Relaxed surfaces of Nb3Au2 (I4/mmm)

Miller indices refer to the conventional cell with roughly a = 3.4 Å, c = 15.2 Å. A slab's termination, or an adsorbate's site, needn't be the most stable one. Unless it was free, the lattice is the bulk crystal's, which may come from another functional.

A (001) slab (4 Au and 6 Nb atoms), relaxed in RPBE:
10
Lattice="3.4347 0 0 0 3.4347 0 0 0 28.6801" pbc="T T F"
Au 0 0 7.383
Nb 1.717 1.717 8.978
Nb 0 0 10.464
Nb 1.717 1.717 12.005
Au 0 0 13.551
Au 1.717 1.717 15.129
Nb 0 0 16.675
Nb 1.717 1.717 18.216
Nb 0 0 19.702
Au 1.717 1.717 21.297

A (001) slab with H added as an adsorbate (16 Au, 1 H and 24 Nb atoms), relaxed in RPBE with the first 20 atoms held:
41
Lattice="6.8695 0 0 0 6.8695 0 0 0 28.6801" pbc="T T F"
Au 0 0 6.133
Au 3.435 0 6.133
Au 0 3.435 6.133
Au 3.435 3.435 6.133
Nb 1.717 1.717 7.728
Nb 5.152 1.717 7.728
Nb 1.717 5.152 7.728
Nb 5.152 5.152 7.728
Nb 0 0 9.214
Nb 3.435 0 9.214
Nb 0 3.435 9.214
Nb 3.435 3.435 9.214
Nb 1.717 1.717 10.755
Nb 5.152 1.717 10.755
Nb 1.717 5.152 10.755
Nb 5.152 5.152 10.755
Au 0 0 12.301
Au 3.435 0 12.301
Au 0 3.435 12.301
Au 3.435 3.435 12.301
Au 1.701 1.717 13.905
Au 5.168 1.717 13.905
Au 1.719 5.152 13.884
Au 5.15 5.152 13.884
Nb 3.435 3.44 15.424
Nb 3.435 6.864 15.424
Nb 0 3.46 15.461
Nb 0 6.844 15.461
Nb 1.731 1.717 16.974
Nb 5.138 1.717 16.974
Nb 1.707 5.152 16.973
Nb 5.162 5.152 16.973
Nb 3.435 3.529 18.432
Nb 3.435 6.775 18.432
Nb 0 0.183 18.52
Nb 0 3.251 18.52
Au 1.567 5.152 20.029
Au 5.303 5.152 20.029
H 0 1.717 20.074
Au 2.003 1.717 20.115
Au 4.867 1.717 20.115

A (001) slab with H added as an adsorbate (16 Au, 1 H and 24 Nb atoms), relaxed in RPBE with the first 20 atoms held:
41
Lattice="6.8695 0 0 0 6.8695 0 0 0 28.6801" pbc="T T F"
Au 0 0 6.133
Au 3.435 0 6.133
Au 0 3.435 6.133
Au 3.435 3.435 6.133
Nb 1.717 1.717 7.728
Nb 5.152 1.717 7.728
Nb 1.717 5.152 7.728
Nb 5.152 5.152 7.728
Nb 0 0 9.214
Nb 3.435 0 9.214
Nb 0 3.435 9.214
Nb 3.435 3.435 9.214
Nb 1.717 1.717 10.755
Nb 5.152 1.717 10.755
Nb 1.717 5.152 10.755
Nb 5.152 5.152 10.755
Au 0 0 12.301
Au 3.435 0 12.301
Au 0 3.435 12.301
Au 3.435 3.435 12.301
Au 1.72 1.72 13.887
Au 5.15 1.72 13.887
Au 1.72 5.15 13.887
Au 5.15 5.15 13.887
Nb 0 0 15.412
Nb 3.435 0 15.438
Nb 0 3.435 15.438
Nb 3.435 3.435 15.431
Nb 1.709 1.709 16.97
Nb 5.16 1.709 16.97
Nb 1.709 5.16 16.97
Nb 5.16 5.16 16.97
Nb 3.435 0 18.434
Nb 0 3.435 18.434
Nb 0 0 18.535
Nb 3.435 3.435 18.483
Au 1.758 1.758 20.045
Au 5.111 1.758 20.045
Au 1.758 5.111 20.045
Au 5.111 5.111 20.045
H 0 0 20.501

A (001) slab with Cl added as an adsorbate (16 Au, 1 Cl and 24 Nb atoms), relaxed in RPBE with the first 20 atoms held:
41
Lattice="6.8695 0 0 0 6.8695 0 0 0 28.6801" pbc="T T F"
Au 0 0 6.133
Au 3.435 0 6.133
Au 0 3.435 6.133
Au 3.435 3.435 6.133
Nb 1.717 1.717 7.728
Nb 5.152 1.717 7.728
Nb 1.717 5.152 7.728
Nb 5.152 5.152 7.728
Nb 0 0 9.214
Nb 3.435 0 9.214
Nb 0 3.435 9.214
Nb 3.435 3.435 9.214
Nb 1.717 1.717 10.755
Nb 5.152 1.717 10.755
Nb 1.717 5.152 10.755
Nb 5.152 5.152 10.755
Au 0 0 12.301
Au 3.435 0 12.301
Au 0 3.435 12.301
Au 3.435 3.435 12.301
Au 1.714 1.714 13.892
Au 5.155 1.714 13.892
Au 1.715 5.155 13.892
Au 5.155 5.155 13.892
Nb 0 0 15.441
Nb 3.435 0 15.447
Nb 0 3.434 15.447
Nb 3.435 3.434 15.397
Nb 1.696 1.699 16.98
Nb 5.173 1.699 16.98
Nb 1.696 5.175 16.979
Nb 5.173 5.175 16.979
Nb 3.435 0.004 18.428
Nb 0 3.439 18.428
Nb 3.435 3.439 18.411
Nb 0 0.003 18.594
Au 1.866 1.869 20.048
Au 5.003 1.869 20.048
Au 1.866 5.007 20.048
Au 5.004 5.007 20.048
Cl 0 0.013 21.316

A (001) slab with Cl added as an adsorbate (16 Au, 1 Cl and 24 Nb atoms), relaxed in RPBE with the first 20 atoms held:
41
Lattice="6.8695 0 0 0 6.8695 0 0 0 28.6801" pbc="T T F"
Au 0 0 6.133
Au 3.435 0 6.133
Au 0 3.435 6.133
Au 3.435 3.435 6.133
Nb 1.717 1.717 7.728
Nb 5.152 1.717 7.728
Nb 1.717 5.152 7.728
Nb 5.152 5.152 7.728
Nb 0 0 9.214
Nb 3.435 0 9.214
Nb 0 3.435 9.214
Nb 3.435 3.435 9.214
Nb 1.717 1.717 10.755
Nb 5.152 1.717 10.755
Nb 1.717 5.152 10.755
Nb 5.152 5.152 10.755
Au 0 0 12.301
Au 3.435 0 12.301
Au 0 3.435 12.301
Au 3.435 3.435 12.301
Au 1.717 1.717 13.896
Au 5.152 1.716 13.887
Au 1.717 5.153 13.896
Au 5.152 5.154 13.887
Nb 3.437 0 15.439
Nb 6.867 0 15.439
Nb 3.437 3.435 15.433
Nb 6.867 3.435 15.433
Nb 1.717 1.716 16.987
Nb 5.152 1.712 16.966
Nb 1.717 5.154 16.987
Nb 5.152 5.157 16.966
Nb 3.519 0 18.448
Nb 6.786 0 18.448
Nb 0.055 3.435 18.453
Nb 3.38 3.435 18.453
Au 1.717 1.726 20.07
Au 5.152 1.825 20.067
Au 5.152 5.044 20.067
Au 1.717 5.143 20.07
Cl 1.717 0 21.984
